Relaxed structures: Nb3Ru4Cu

In Nb3Ru4Cu, every Ru atom was replaced by Co or Mo. Each began in the structure of Nb3Ru4Cu, and the atoms and the lattice relaxed within its symmetry.

Nb3Ru4Cu (I4/mmm), relaxed in HSE12:
{"group": "I4/mmm", "cell": {"a": 4.397, "c": 12.265}, "sites": [["Cu", "2b", 0, 0, 0.5], ["Nb", "2a", 0, 0, 0], ["Nb", "4e", 0, 0, 0.2599], ["Ru", "8g", 0, 0.5, 0.1276]]}

Nb3Co4Cu (I4/mmm), relaxed in PBEsol:
{"group": "I4/mmm", "cell": {"a": 3.848, "c": 13.804}, "sites": [["Co", "8g", 0, 0.5, 0.117], ["Cu", "2b", 0, 0, 0.5], ["Nb", "2a", 0, 0, 0], ["Nb", "4e", 0, 0, 0.251]]}

Nb3Mo4Cu (I4/mmm), relaxed in PBEsol:
{"group": "I4/mmm", "cell": {"a": 4.469, "c": 12.602}, "sites": [["Cu", "2b", 0, 0, 0.5], ["Mo", "8g", 0, 0.5, 0.1251], ["Nb", "2a", 0, 0, 0], ["Nb", "4e", 0, 0, 0.2505]]}

Nb3Mo4Cu (I4/mmm), relaxed in HSE06:
{"group": "I4/mmm", "cell": {"a": 4.484, "c": 12.667}, "sites": [["Cu", "2b", 0, 0, 0.5], ["Mo", "8g", 0, 0.5, 0.1252], ["Nb", "2a", 0, 0, 0], ["Nb", "4e", 0, 0, 0.2492]]}

Nb3Mo4Cu (I4/mmm), relaxed in HSE12:
{"group": "I4/mmm", "cell": {"a": 4.483, "c": 12.654}, "sites": [["Cu", "2b", 0, 0, 0.5], ["Mo", "8g", 0, 0.5, 0.125], ["Nb", "2a", 0, 0, 0], ["Nb", "4e", 0, 0, 0.2487]]}

Nb3Co4Cu (I4/mmm), held on the lattice of Nb3Ru4Cu, spin-polarized, relaxed in r2SCAN:
{"group": "I4/mmm", "cell": {"a": 4.422, "c": 12.301}, "sites": [["Co", "8g", 0, 0.5, 0.1253], ["Cu", "2b", 0, 0, 0.5], ["Nb", "2a", 0, 0, 0], ["Nb", "4e", 0, 0, 0.2616]]}

Nb3Co4Cu (I4/mmm), held on the lattice of Nb3Ru4Cu, spin-polarized, relaxed in PBEsol:
{"group": "I4/mmm", "cell": {"a": 4.393, "c": 12.228}, "sites": [["Co", "8g", 0, 0.5, 0.1258], ["Cu", "2b", 0, 0, 0.5], ["Nb", "2a", 0, 0, 0], ["Nb", "4e", 0, 0, 0.2639]]}
